Relaxed structures: Pm-3m KMgF3(100) on R-3m YOF(01-12)

5 cells of KMgF3(100) on 3 of YOF(01-12), with [010] along [2-1-10]; the film is strained by +1.0% and −4.2% in the plane and +1.2% along its normal. The learned potential PET-MAD placed the film on the substrate, for up to three pairs of terminations. DFT then relaxed up to 6 Å on each side of the interface, with the rest of the substrate held and the rest of the film rigid, and the same atoms of each slab alone.

The interface (111 F, 25 K, 25 Mg, 36 O and 36 Y atoms), relaxed in r2SCAN+rVV10:
233
Lattice="3.786 0 0 0 19.9408 0 0 0 51.2" pbc="T T F"
F 1.893 1.251 6.841
F 1.893 7.898 6.841
F 1.893 14.545 6.841
O 0.002 4.604 6.983
O 0.002 11.251 6.983
O 0.002 17.898 6.983
Y 0.003 2.542 7.73
Y 1.894 5.513 7.745
Y 0.003 9.189 7.73
Y 1.894 12.16 7.745
Y 0.003 15.836 7.73
Y 1.894 18.807 7.745
F 0 0.275 8.46
F 0 6.922 8.46
F 0 13.569 8.46
O 1.895 3.366 8.57
O 1.895 10.013 8.57
O 1.895 16.66 8.57
O 1.894 5.735 9.999
O 1.894 12.382 9.999
O 1.894 19.029 9.999
F 0.003 2.275 10.083
F 0.003 8.922 10.083
F 0.003 15.569 10.083
Y 1.893 3.607 10.787
Y 1.893 10.254 10.787
Y 1.893 16.901 10.787
Y 0 6.622 10.861
Y 0 13.269 10.861
Y 0 19.916 10.861
F 1.894 1.315 11.556
O 0 4.492 11.633
F 1.894 7.962 11.556
O 0 11.139 11.633
F 1.894 14.609 11.556
O 0 17.786 11.633
O 0 0.181 13.13
O 0 6.828 13.13
O 0 13.475 13.13
F 1.893 3.334 13.189
F 1.893 9.981 13.189
F 1.893 16.628 13.189
Y 0 4.681 13.877
Y 0 11.328 13.877
Y 0 17.975 13.877
Y 1.893 1.065 13.979
Y 1.893 7.712 13.979
Y 1.893 14.359 13.979
F 0 2.412 14.667
O 1.893 5.565 14.727
F 0 9.059 14.667
O 1.893 12.212 14.727
F 0 15.706 14.667
O 1.893 18.859 14.727
O 1.893 1.259 16.226
O 1.893 7.906 16.226
O 1.893 14.553 16.226
F 0 4.412 16.286
F 0 11.059 16.286
F 0 17.706 16.286
Y 1.893 5.76 16.974
Y 1.893 12.406 16.974
Y 1.893 19.053 16.974
Y 0 2.143 17.076
Y 0 8.79 17.076
Y 0 15.437 17.076
F 1.893 3.49 17.764
O 0 6.644 17.823
F 1.893 10.137 17.764
O 0 13.291 17.823
F 1.893 16.784 17.764
O 0 19.938 17.823
O 0 2.341 19.347
O 0 8.978 19.328
O 0 15.635 19.297
F 1.893 5.481 19.415
F 1.893 12.134 19.366
F 1.893 18.796 19.395
Y 0 0.206 20.082
Y 0 6.856 20.109
Y 3.786 13.47 20.05
Y 1.893 16.49 20.116
Y 1.893 3.233 20.213
Y 1.893 9.869 20.182
F 3.786 11.23 20.849
F 0 4.567 20.938
O 1.893 14.374 20.868
F 3.786 17.837 20.858
O 1.893 1.073 20.964
O 1.893 7.734 20.955
O 1.892 10.09 22.392
F 3.785 13.273 22.389
O 1.893 16.683 22.352
O 1.893 3.402 22.466
F 3.785 6.632 22.528
F 0.001 19.794 22.493
Y 1.892 14.521 23.122
Y 3.785 17.518 23.141
Y 1.893 1.244 23.209
Y 1.892 8.015 23.218
Y 0 4.295 23.321
Y 3.785 11.03 23.266
F 1.892 12.346 23.763
O 3.786 2.103 24.031
F 1.893 5.686 23.964
O 3.785 15.41 23.988
F 1.895 18.794 23.989
O 3.785 8.94 24.078
F 3.784 11.522 25.48
F 3.783 4.266 25.637
F 1.891 14.272 25.728
Mg 3.784 14.719 25.934
Mg 3.784 2.246 26.071
Mg 3.784 9.643 26.085
F 1.891 9.74 26.222
F 3.782 0.32 26.306
F 1.891 2.344 26.274
F 3.781 16.524 26.449
Mg 3.783 5.977 26.549
F 1.89 5.91 26.617
F 3.783 7.828 26.612
F 1.887 18.334 26.589
Mg 3.78 18.411 26.63
K 1.89 12.054 27.711
F 3.783 14.17 27.89
F 3.783 10.159 28.197
K 1.889 0.388 28.346
F 3.783 2.3 28.286
K 1.89 8.115 28.386
K 1.889 16.227 28.353
K 1.89 4.09 28.47
F 3.783 5.895 28.469
F 3.781 18.306 28.505
F 1.89 14.178 30.15
Mg 3.783 10.19 30.237
F 3.783 12.179 30.231
Mg 3.783 14.12 30.242
F 1.889 2.18 30.339
F 3.783 8.161 30.308
F 1.89 10.16 30.303
F 3.782 16.125 30.283
F 3.782 0.23 30.387
Mg 3.783 2.198 30.363
F 3.783 4.153 30.447
F 1.89 6.162 30.401
Mg 3.783 6.158 30.397
F 1.889 18.125 30.424
Mg 3.782 18.167 30.411
K 1.889 0.194 32.348
F 3.783 2.188 32.348
K 1.889 4.182 32.348
F 3.783 6.176 32.348
K 1.889 8.17 32.348
F 3.783 10.164 32.348
K 1.889 12.158 32.348
F 3.783 14.152 32.348
K 1.889 16.146 32.348
F 3.783 18.14 32.348
F 3.783 0.194 34.347
F 1.889 2.188 34.347
Mg 3.783 2.188 34.347
F 3.783 4.182 34.347
F 1.889 6.176 34.347
Mg 3.783 6.176 34.347
F 3.783 8.17 34.347
F 1.889 10.164 34.347
Mg 3.783 10.164 34.347
F 3.783 12.158 34.347
F 1.889 14.152 34.347
Mg 3.783 14.152 34.347
F 3.783 16.146 34.347
F 1.889 18.14 34.347
Mg 3.783 18.14 34.347
K 1.889 0.194 36.346
F 3.783 2.188 36.346
K 1.889 4.182 36.346
F 3.783 6.176 36.346
K 1.889 8.17 36.346
F 3.783 10.164 36.346
K 1.889 12.158 36.346
F 3.783 14.152 36.346
K 1.889 16.146 36.346
F 3.783 18.14 36.346
F 3.783 0.194 38.346
F 1.889 2.188 38.346
Mg 3.783 2.188 38.346
F 3.783 4.182 38.346
F 1.889 6.176 38.346
Mg 3.783 6.176 38.346
F 3.783 8.17 38.346
F 1.889 10.164 38.346
Mg 3.783 10.164 38.346
F 3.783 12.158 38.346
F 1.889 14.152 38.346
Mg 3.783 14.152 38.346
F 3.783 16.146 38.346
F 1.889 18.14 38.346
Mg 3.783 18.14 38.346
K 1.887 0.19 40.342
F 3.781 2.186 40.35
K 1.887 4.178 40.342
F 3.781 6.174 40.35
K 1.887 8.166 40.342
F 3.781 10.163 40.35
K 1.887 12.154 40.342
F 3.781 14.151 40.35
K 1.887 16.142 40.342
F 3.781 18.139 40.35
F 3.781 0.193 42.347
F 1.887 2.187 42.347
F 3.781 4.181 42.347
F 1.887 6.175 42.347
F 3.781 8.169 42.347
F 1.887 10.163 42.347
F 3.781 12.157 42.347
F 1.887 14.151 42.347
F 3.781 16.145 42.347
F 1.887 18.139 42.347
Mg 3.781 2.187 42.361
Mg 3.781 6.175 42.361
Mg 3.781 10.163 42.361
Mg 3.781 14.151 42.361
Mg 3.781 18.14 42.361
K 1.889 0.192 44.3
K 1.889 4.18 44.3
K 1.889 8.168 44.3
K 1.889 12.157 44.3
K 1.889 16.145 44.3
F 3.778 2.187 44.36
F 3.778 6.175 44.36
F 3.778 10.163 44.36
F 3.778 14.151 44.36
F 3.778 18.139 44.36

The strained slab of Pm-3m KMgF3(100) alone (75 F, 25 K and 25 Mg atoms), relaxed in r2SCAN+rVV10:
125
Lattice="3.786 0 0 0 19.9408 0 0 0 32" pbc="T T F"
F 1.89 2.186 6.912
F 1.889 6.174 6.909
F 1.89 10.164 6.911
F 1.89 14.151 6.913
F 1.89 18.139 6.907
F 3.781 0.192 7.087
Mg 3.783 2.187 7.126
F 3.78 4.18 7.088
Mg 3.783 6.175 7.125
F 3.781 8.168 7.085
Mg 3.783 10.163 7.126
F 3.78 12.156 7.086
Mg 3.783 14.152 7.127
F 3.781 16.144 7.087
Mg 3.783 18.137 7.125
K 1.891 0.195 9.027
K 1.891 4.178 9.032
K 1.891 8.168 9.032
K 1.891 12.155 9.029
K 1.891 16.145 9.038
F 3.783 2.185 9.08
F 3.783 6.176 9.08
F 3.783 10.162 9.081
F 3.783 14.15 9.081
F 3.783 18.138 9.079
F 3.783 0.192 11.076
F 1.891 2.186 11.072
Mg 3.784 2.187 11.083
F 3.783 4.18 11.075
F 1.891 6.174 11.071
Mg 3.784 6.176 11.082
F 3.783 8.169 11.077
F 1.891 10.162 11.07
Mg 3.784 10.164 11.083
F 3.783 12.156 11.076
F 1.891 14.151 11.072
Mg 3.784 14.151 11.083
F 3.783 16.145 11.077
F 1.891 18.138 11.07
Mg 3.784 18.14 11.082
K 1.891 0.191 13.081
F 3.785 2.185 13.081
K 1.891 4.179 13.081
F 3.785 6.174 13.081
K 1.891 8.168 13.081
F 3.785 10.162 13.081
K 1.891 12.156 13.081
F 3.785 14.15 13.081
K 1.891 16.144 13.081
F 3.785 18.138 13.081
F 3.785 0.191 15.08
F 1.891 2.185 15.08
Mg 3.785 2.185 15.08
F 3.785 4.179 15.08
F 1.891 6.174 15.08
Mg 3.785 6.174 15.08
F 3.785 8.168 15.08
F 1.891 10.162 15.08
Mg 3.785 10.162 15.08
F 3.785 12.156 15.08
F 1.891 14.15 15.08
Mg 3.785 14.15 15.08
F 3.785 16.144 15.08
F 1.891 18.138 15.08
Mg 3.785 18.138 15.08
K 1.891 0.191 17.079
F 3.785 2.185 17.079
K 1.891 4.179 17.079
F 3.785 6.174 17.079
K 1.891 8.168 17.079
F 3.785 10.162 17.079
K 1.891 12.156 17.079
F 3.785 14.15 17.079
K 1.891 16.144 17.079
F 3.785 18.138 17.079
F 3.785 0.191 19.078
F 1.891 2.185 19.078
Mg 3.785 2.185 19.078
F 3.785 4.179 19.078
F 1.891 6.174 19.078
Mg 3.785 6.174 19.078
F 3.785 8.168 19.078
F 1.891 10.162 19.078
Mg 3.785 10.162 19.078
F 3.785 12.156 19.078
F 1.891 14.15 19.078
Mg 3.785 14.15 19.078
F 3.785 16.144 19.078
F 1.891 18.138 19.078
Mg 3.785 18.138 19.078
K 1.889 0.188 21.074
F 3.783 2.184 21.082
K 1.889 4.176 21.074
F 3.783 6.172 21.082
K 1.889 8.164 21.074
F 3.783 10.161 21.082
K 1.889 12.152 21.074
F 3.783 14.149 21.082
K 1.889 16.14 21.074
F 3.783 18.137 21.082
F 3.783 0.19 23.08
F 1.889 2.184 23.08
Mg 3.783 2.185 23.093
F 3.783 4.179 23.08
F 1.889 6.173 23.08
Mg 3.783 6.173 23.093
F 3.783 8.167 23.08
F 1.889 10.161 23.08
Mg 3.783 10.161 23.093
F 3.783 12.155 23.08
F 1.889 14.149 23.08
Mg 3.783 14.149 23.093
F 3.783 16.143 23.08
F 1.889 18.137 23.08
Mg 3.783 18.137 23.093
K 1.891 0.19 25.033
K 1.891 4.178 25.033
K 1.891 8.166 25.033
K 1.891 12.154 25.033
K 1.891 16.142 25.033
F 3.78 2.185 25.093
F 3.78 6.173 25.093
F 3.78 10.161 25.093
F 3.78 14.149 25.093
F 3.78 18.137 25.093

The interface (111 F, 25 K, 25 Mg, 36 O and 36 Y atoms), relaxed in r2SCAN+rVV10:
233
Lattice="3.786 0 0 0 19.9408 0 0 0 51.2" pbc="T T F"
F 1.893 1.251 6.636
F 1.893 7.898 6.636
F 1.893 14.545 6.636
O 0.002 4.604 6.778
O 0.002 11.251 6.778
O 0.002 17.898 6.778
Y 0.003 2.542 7.524
Y 1.894 5.513 7.54
Y 0.003 9.189 7.524
Y 1.894 12.16 7.54
Y 0.003 15.836 7.524
Y 1.894 18.807 7.54
F 0 0.275 8.255
F 0 6.922 8.255
F 0 13.569 8.255
O 1.895 3.366 8.364
O 1.895 10.013 8.364
O 1.895 16.66 8.364
O 1.894 5.735 9.794
O 1.894 12.382 9.794
O 1.894 19.029 9.794
F 0.003 2.275 9.878
F 0.003 8.922 9.878
F 0.003 15.569 9.878
Y 1.893 3.607 10.581
Y 1.893 10.254 10.581
Y 1.893 16.901 10.581
Y 0 6.622 10.655
Y 0 13.269 10.655
Y 0 19.916 10.655
F 1.894 1.315 11.351
O 0 4.492 11.427
F 1.894 7.962 11.351
O 0 11.139 11.427
F 1.894 14.609 11.351
O 0 17.786 11.427
O 0 0.181 12.925
O 0 6.828 12.925
O 0 13.475 12.925
F 1.893 3.334 12.984
F 1.893 9.981 12.984
F 1.893 16.628 12.984
Y 0 4.681 13.672
Y 0 11.328 13.672
Y 0 17.975 13.672
Y 1.893 1.065 13.774
Y 1.893 7.712 13.774
Y 1.893 14.359 13.774
F 0 2.412 14.462
O 1.893 5.565 14.522
F 0 9.059 14.462
O 1.893 12.212 14.522
F 0 15.706 14.462
O 1.893 18.859 14.522
O 1.893 1.259 16.021
O 1.893 7.906 16.021
O 1.893 14.553 16.021
F 0 4.412 16.081
F 0 11.059 16.081
F 0 17.706 16.081
Y 1.893 5.76 16.769
Y 1.893 12.406 16.769
Y 1.893 19.053 16.769
Y 0 2.143 16.871
Y 0 8.79 16.871
Y 0 15.437 16.871
F 1.893 3.49 17.559
O 0 6.644 17.618
F 1.893 10.137 17.559
O 0 13.291 17.618
F 1.893 16.784 17.559
O 0 19.938 17.618
O 0 2.338 19.143
O 3.784 8.96 19.115
O 0.002 15.638 19.096
F 1.893 5.488 19.212
F 1.89 12.138 19.165
F 1.893 18.814 19.189
Y 0.002 13.492 19.844
Y 3.785 0.205 19.898
Y 3.785 6.842 19.913
Y 1.889 9.851 19.941
Y 1.895 16.518 19.925
Y 1.894 3.226 20.006
F 3.775 11.201 20.607
F 3.784 17.863 20.648
F 0 4.561 20.725
O 1.897 14.38 20.674
O 1.892 1.085 20.785
O 1.892 7.733 20.767
O 1.875 10.132 22.142
O 1.89 16.719 22.131
O 1.894 3.457 22.25
F 0.023 13.2 22.188
F 0.019 6.577 22.346
F 0.011 19.809 22.34
Y 3.779 10.988 22.937
Y 1.872 14.572 22.906
Y 1.864 1.279 23.038
Y 1.849 8.014 23.041
Y 0.009 17.511 22.989
Y 0.023 4.286 23.105
O 3.756 15.432 23.689
O 3.757 2.19 23.79
O 3.735 8.964 23.754
F 1.962 12.31 23.751
F 1.959 5.677 23.92
F 1.942 18.735 23.911
F 1.105 4.231 26.285
F 1.271 8.168 26.348
F 1.207 0.309 26.367
K 3.083 6.249 26.425
K 3.076 10.154 26.448
F 1.099 12.16 26.363
K 3.123 14.256 26.395
F 1.224 16.294 26.37
K 3.101 2.235 26.465
K 3.055 18.26 26.481
Mg 1.168 4.245 28.328
F 3.061 4.252 28.339
Mg 1.167 12.213 28.339
F 1.189 14.22 28.336
Mg 1.191 0.278 28.369
F 3.084 0.271 28.395
F 1.183 2.267 28.39
F 1.188 6.224 28.363
Mg 1.207 8.213 28.356
F 3.1 8.213 28.378
F 1.187 10.203 28.373
F 3.059 12.214 28.387
Mg 1.198 16.224 28.351
F 3.091 16.222 28.388
F 1.19 18.228 28.395
F 1.188 0.27 30.376
K 3.076 2.261 30.387
F 1.178 4.251 30.359
K 3.08 6.234 30.379
F 1.195 8.221 30.368
K 3.079 10.23 30.377
F 1.177 12.222 30.364
K 3.078 14.213 30.364
F 1.191 16.208 30.368
K 3.083 18.204 30.386
Mg 1.186 0.259 32.374
F 3.079 0.259 32.374
F 1.186 2.253 32.374
Mg 1.186 4.247 32.374
F 3.079 4.247 32.374
F 1.186 6.241 32.374
Mg 1.186 8.235 32.374
F 3.079 8.235 32.374
F 1.186 10.229 32.374
Mg 1.186 12.223 32.374
F 3.079 12.223 32.374
F 1.186 14.217 32.374
Mg 1.186 16.211 32.374
F 3.079 16.211 32.374
F 1.186 18.205 32.374
F 1.186 0.259 34.373
K 3.079 2.253 34.373
F 1.186 4.247 34.373
K 3.079 6.241 34.373
F 1.186 8.235 34.373
K 3.079 10.229 34.373
F 1.186 12.223 34.373
K 3.079 14.217 34.373
F 1.186 16.211 34.373
K 3.079 18.205 34.373
Mg 1.186 0.259 36.372
F 3.079 0.259 36.372
F 1.186 2.253 36.372
Mg 1.186 4.247 36.372
F 3.079 4.247 36.372
F 1.186 6.241 36.372
Mg 1.186 8.235 36.372
F 3.079 8.235 36.372
F 1.186 10.229 36.372
Mg 1.186 12.223 36.372
F 3.079 12.223 36.372
F 1.186 14.217 36.372
Mg 1.186 16.211 36.372
F 3.079 16.211 36.372
F 1.186 18.205 36.372
F 1.186 0.259 38.371
K 3.079 2.253 38.371
F 1.186 4.247 38.371
K 3.079 6.241 38.371
F 1.186 8.235 38.371
K 3.079 10.229 38.371
F 1.186 12.223 38.371
K 3.079 14.217 38.371
F 1.186 16.211 38.371
K 3.079 18.205 38.371
Mg 1.186 0.261 40.37
F 3.078 0.259 40.379
F 1.184 2.254 40.376
Mg 1.186 4.249 40.37
F 3.078 4.247 40.379
F 1.184 6.242 40.376
Mg 1.186 8.237 40.37
F 3.078 8.235 40.379
F 1.184 10.23 40.376
Mg 1.186 12.225 40.37
F 3.078 12.223 40.379
F 1.184 14.218 40.376
Mg 1.186 16.213 40.37
F 3.078 16.212 40.379
F 1.184 18.206 40.376
F 1.184 0.258 42.372
K 3.076 2.251 42.415
F 1.184 4.246 42.372
K 3.076 6.239 42.415
F 1.184 8.235 42.372
K 3.076 10.227 42.415
F 1.184 12.223 42.372
K 3.076 14.216 42.415
F 1.184 16.211 42.372
K 3.076 18.204 42.415
Mg 1.183 0.259 44.324
Mg 1.183 4.247 44.324
Mg 1.183 8.236 44.324
Mg 1.183 12.224 44.324
Mg 1.183 16.212 44.324
F 1.178 2.252 44.356
F 1.178 6.241 44.356
F 1.178 10.229 44.356
F 1.178 14.217 44.356
F 1.178 18.205 44.356
F 3.076 0.259 44.542
F 3.076 4.247 44.542
F 3.076 8.235 44.542
F 3.076 12.223 44.542
F 3.076 16.211 44.542

The strained slab of Pm-3m KMgF3(100) alone (75 F, 25 K and 25 Mg atoms), relaxed in r2SCAN+rVV10:
125
Lattice="3.786 0 0 0 19.9408 0 0 0 32" pbc="T T F"
F 1.183 0.259 6.91
F 1.183 4.247 6.91
F 1.183 8.235 6.91
F 1.183 12.223 6.91
F 1.183 16.211 6.91
K 3.077 2.252 6.966
K 3.077 6.24 6.966
K 3.077 10.229 6.966
K 3.077 14.217 6.966
K 3.077 18.205 6.966
Mg 1.183 0.259 8.9
F 3.076 0.259 8.925
F 1.183 2.253 8.917
Mg 1.183 4.247 8.9
F 3.076 4.247 8.925
F 1.183 6.241 8.917
Mg 1.183 8.235 8.9
F 3.076 8.235 8.925
F 1.183 10.229 8.917
Mg 1.183 12.223 8.9
F 3.076 12.223 8.925
F 1.183 14.217 8.917
Mg 1.183 16.212 8.9
F 3.076 16.211 8.925
F 1.183 18.206 8.917
F 1.184 0.259 10.917
K 3.077 2.253 10.925
F 1.184 4.247 10.917
K 3.077 6.241 10.925
F 1.184 8.235 10.917
K 3.077 10.229 10.925
F 1.184 12.223 10.917
K 3.077 14.217 10.925
F 1.184 16.212 10.917
K 3.077 18.205 10.925
Mg 1.185 0.259 12.924
F 3.078 0.259 12.924
F 1.185 2.253 12.924
Mg 1.185 4.247 12.924
F 3.078 4.247 12.924
F 1.185 6.241 12.924
Mg 1.185 8.236 12.924
F 3.078 8.236 12.924
F 1.185 10.23 12.924
Mg 1.185 12.224 12.924
F 3.078 12.224 12.924
F 1.185 14.218 12.924
Mg 1.185 16.212 12.924
F 3.078 16.212 12.924
F 1.185 18.206 12.924
F 1.185 0.259 14.923
K 3.078 2.253 14.923
F 1.185 4.247 14.923
K 3.078 6.241 14.923
F 1.185 8.236 14.923
K 3.078 10.23 14.923
F 1.185 12.224 14.923
K 3.078 14.218 14.923
F 1.185 16.212 14.923
K 3.078 18.206 14.923
Mg 1.185 0.259 16.922
F 3.078 0.259 16.922
F 1.185 2.253 16.922
Mg 1.185 4.247 16.922
F 3.078 4.247 16.922
F 1.185 6.241 16.922
Mg 1.185 8.236 16.922
F 3.078 8.236 16.922
F 1.185 10.23 16.922
Mg 1.185 12.224 16.922
F 3.078 12.224 16.922
F 1.185 14.218 16.922
Mg 1.185 16.212 16.922
F 3.078 16.212 16.922
F 1.185 18.206 16.922
F 1.185 0.259 18.921
K 3.078 2.253 18.921
F 1.185 4.247 18.921
K 3.078 6.241 18.921
F 1.185 8.236 18.921
K 3.078 10.23 18.921
F 1.185 12.224 18.921
K 3.078 14.218 18.921
F 1.185 16.212 18.921
K 3.078 18.206 18.921
Mg 1.184 0.261 20.919
F 3.077 0.26 20.929
F 1.182 2.255 20.925
Mg 1.184 4.25 20.919
F 3.077 4.248 20.929
F 1.182 6.243 20.925
Mg 1.184 8.238 20.919
F 3.077 8.236 20.929
F 1.182 10.231 20.925
Mg 1.184 12.226 20.919
F 3.077 12.224 20.929
F 1.182 14.219 20.925
Mg 1.184 16.214 20.919
F 3.077 16.212 20.929
F 1.182 18.207 20.925
F 1.183 0.259 22.921
F 1.183 4.247 22.921
F 1.183 8.235 22.921
F 1.183 12.223 22.921
F 1.183 16.212 22.921
K 3.075 2.252 22.965
K 3.075 6.24 22.965
K 3.075 10.228 22.965
K 3.075 14.216 22.965
K 3.075 18.204 22.965
Mg 1.181 0.26 24.874
F 1.177 2.253 24.906
Mg 1.181 4.248 24.874
F 1.177 6.241 24.906
Mg 1.181 8.236 24.874
F 1.177 10.23 24.906
Mg 1.181 12.225 24.874
F 1.177 14.218 24.906
Mg 1.181 16.213 24.874
F 1.177 18.206 24.906
F 3.075 0.259 25.091
F 3.075 4.247 25.091
F 3.075 8.236 25.091
F 3.075 12.224 25.091
F 3.075 16.212 25.091
